Relaxed structures from a DFT study of the aqueous cleavage of the Si-Ge bond of Si(OSiH3)(GeH3)2-GeH3 (a cluster model of SiGe under its native oxide) by HF2⁻; 3 further explicit waters

They can include metastable forms and fragments. Learned potentials proposed many of the starting structures.

The reactants' complex (2 F, 3 Ge, 19 H, 4 O and 2 Si atoms, charge -1, singlet), relaxed in B3LYP-D4 in a continuum of water:
30
pbc="F F F"
Si -2.218 -0.579 0.652
O -0.579 -0.353 0.762
Si 0.806 -1.295 0.663
Ge 0.553 -3.232 2.054
Ge 1.158 -1.991 -1.604
Ge 2.673 -0.007 1.426
F -2.974 2.026 -2.079
F -1.048 1.045 -2.82
O 1.115 2.055 -1.689
O -2.33 3.676 0
O 0.072 2.478 0.821
H -2.629 -1.635 1.608
H -2.864 0.704 0.997
H -2.583 -0.994 -0.722
H 1.864 -4.046 2.038
H 0.242 -2.837 3.513
H -0.586 -4.146 1.552
H 1.662 -0.834 -2.491
H 2.218 -3.113 -1.632
H -0.144 -2.544 -2.221
H 3.097 1.066 0.404
H 3.865 -0.965 1.637
H 2.364 0.684 2.77
H -2.036 1.538 -2.44
H 1.751 1.329 -1.599
H 0.329 1.65 -2.136
H -2.592 3.095 -0.746
H -1.491 3.278 0.327
H 0.502 2.388 -0.065
H -0.197 1.562 1.018

The products' complex (2 F, 3 Ge, 19 H, 4 O and 2 Si atoms, charge -1, singlet), relaxed in B3LYP-D4 in a continuum of water:
30
pbc="F F F"
Si -0.702 -0.654 -2.342
O -0.204 -0.157 -0.843
Si -1.055 0.625 0.392
Ge -2.043 -0.817 2.039
Ge -1.269 3.014 0.314
Ge 2.377 2.009 -1.836
F -2.562 0.512 -0.538
F 0.428 0.772 1.345
O -0.229 -3.801 -0.013
O 1.823 -1.925 -0.029
O 1.928 -1.06 2.644
H -1.798 -1.648 -2.266
H 0.474 -1.298 -2.972
H -1.127 0.493 -3.178
H -2.483 -2.159 1.393
H -1.131 -1.189 3.234
H -3.334 -0.213 2.646
H -0.003 3.8 0.736
H -2.405 3.494 1.255
H -1.66 3.521 -1.097
H 3.401 2.981 -2.454
H 0.963 2.581 -2.017
H 2.481 0.65 -2.549
H 1.35 -0.354 2.282
H -0.964 -3.309 0.384
H 1.222 -1.2 -0.305
H 2.684 1.835 -0.341
H 1.977 -1.743 0.924
H 1.337 -1.595 3.196
H 0.523 -3.162 -0.005

An intermediate (2 F, 3 Ge, 19 H, 4 O and 2 Si atoms, charge -1, singlet), relaxed in B3LYP-D4 in a continuum of water:
30
pbc="F F F"
Si -1.831 -1.692 2.769
O -2.249 -0.582 1.654
Si -1.549 0.368 0.33
Ge -0.189 1.678 1.807
Ge -3.634 1.269 -0.409
Ge -0.622 -1.485 -0.88
F 2.263 -0.049 -3.369
F -0.83 1.468 -1.144
O 3.749 -1.542 -1.621
O 3.05 0.317 0.297
O 1.68 1.522 -1.695
H -0.48 -2.259 2.501
H -2.81 -2.812 2.772
H -1.815 -1.097 4.133
H -1.088 2.562 2.713
H 0.84 2.628 1.153
H 0.595 0.765 2.787
H -3.648 2.817 -0.337
H -4.86 0.781 0.407
H -3.924 0.917 -1.89
H 0.898 -1.667 -0.653
H -0.813 -1.353 -2.41
H -1.276 -2.83 -0.461
H 0.702 1.505 -1.482
H 3.219 -1.108 -2.326
H 3.283 -2.372 -1.437
H 3.391 -0.394 -0.3
H 3.836 0.794 0.603
H 1.965 0.674 -2.627
H 2.147 1.177 -0.886

An intermediate (2 F, 3 Ge, 19 H, 4 O and 2 Si atoms, charge -1, singlet), relaxed in B3LYP-D4 in a continuum of water:
30
pbc="F F F"
Si 0.212 2.694 -0.94
O -0.658 1.566 -0.085
Si -1.95 0.544 -0.194
Ge -1.45 -1.624 0.693
Ge -3.062 0.651 -2.317
Ge 1.101 -0.899 -2.269
F -3.021 1.197 0.875
F 2.919 -2.248 1.828
O 1.028 -1.268 3.598
O 2.877 -0.246 0.527
O 1.169 1.092 2.147
H 1.567 2.751 -0.354
H 0.274 2.321 -2.369
H -0.453 4.012 -0.799
H -2.138 -2.685 -0.188
H -2.008 -1.755 2.127
H 0.06 -1.902 0.718
H -2.255 1.483 -3.33
H -3.266 -0.767 -2.881
H -4.451 1.309 -2.148
H 1.043 -0.385 -3.785
H 0.809 -2.43 -2.641
H -0.444 -0.565 -1.974
H 2.914 -1.386 1.223
H 1.709 -1.722 3.058
H 1.426 -1.179 4.477
H 2.406 -0.403 -0.344
H 2.267 0.336 1.059
H 0.388 1.205 1.576
H 0.988 0.302 2.709

An intermediate (2 F, 3 Ge, 19 H, 4 O and 2 Si atoms, charge -1, singlet), relaxed in B3LYP-D4 in a continuum of water:
30
pbc="F F F"
Si -2.799 0.81 0.676
O -1.429 0.793 -0.274
Si -0.061 1.809 -0.153
Ge -0.223 4.009 -1.096
Ge 1.802 0.934 1.082
Ge -0.658 -3.092 1.355
F 0.566 1.157 -1.667
F -0.706 2.471 1.362
O 1.233 -1.393 -2.311
O -1.124 -1.597 -1.397
O 2.672 -2.553 -0.289
H -2.519 0.426 2.077
H -3.47 2.129 0.626
H -3.693 -0.209 0.075
H 0.141 4.109 -2.598
H 0.701 5.007 -0.354
H -1.658 4.576 -0.947
H 2.99 0.446 0.215
H 2.382 1.977 2.069
H 1.366 -0.273 1.948
H 0.885 -3.381 1.662
H -1.179 -4.519 1.824
H -0.946 -2.329 2.718
H 2.005 -2.834 0.37
H -0.173 -1.597 -1.823
H 1.795 -1.8 -1.602
H -1.027 -2.169 -0.498
H -1.258 -0.655 -1.067
H 1.245 -0.429 -2.131
H 3.141 -1.822 0.145
